Relaxed surfaces of Ti5N4 (I4/m)

Miller indices refer to the conventional cell with roughly a = 6.6 Å, c = 4.2 Å. A slab's termination, or an adsorbate's site, needn't be the most stable one. Unless it was free, the lattice is the bulk crystal's, which may come from another functional.

A (130) slab (24 N and 30 Ti atoms), relaxed in r2SCAN:
54
Lattice="4.2494 0 0 -2.1247 10.5414 0 0 0 25.4338" pbc="T T F"
N 0 6.299 7.344
N 0 2.146 7.352
N 2.125 8.445 7.363
N 0 10.536 7.401
Ti 2.125 1.977 7.528
Ti 0 4.239 7.529
Ti 0 8.446 7.513
Ti 2.125 6.483 7.572
Ti 2.125 10.489 7.572
N 0 0.001 9.547
Ti 0 2.136 9.466
N 2.125 2.102 9.538
N 0 4.219 9.53
Ti 0 6.268 9.541
N 2.125 6.333 9.55
Ti 2.125 0.068 9.609
Ti 2.125 4.187 9.642
Ti 2.125 8.442 9.562
Ti 2.125 2.111 11.643
Ti 2.125 6.36 11.557
Ti 2.125 10.442 11.624
N 2.125 4.214 11.675
Ti 0 4.314 11.68
N 0 6.329 11.674
N 2.125 8.428 11.669
N 0 10.536 11.657
Ti 0 8.394 11.778
Ti 2.125 0.039 13.656
N 0 0.006 13.765
N 2.125 2.105 13.76
Ti 2.125 4.119 13.754
N 0 4.219 13.759
Ti 0 6.323 13.791
N 0 8.439 13.776
Ti 2.125 8.532 13.81
Ti 0 2.074 13.877
Ti 0 4.246 15.792
Ti 0 8.365 15.825
N 0 2.1 15.884
Ti 2.125 2.165 15.893
N 2.125 4.214 15.904
N 0 6.332 15.896
N 2.125 8.432 15.887
Ti 2.125 10.533 15.872
Ti 2.125 6.297 15.968
Ti 0 1.951 17.861
Ti 2.125 4.194 17.905
Ti 0 6.457 17.906
Ti 2.125 8.486 17.862
Ti 0 10.529 17.92
N 0 8.439 18.033
N 2.125 2.135 18.09
N 2.125 6.287 18.082
N 2.125 10.53 18.071
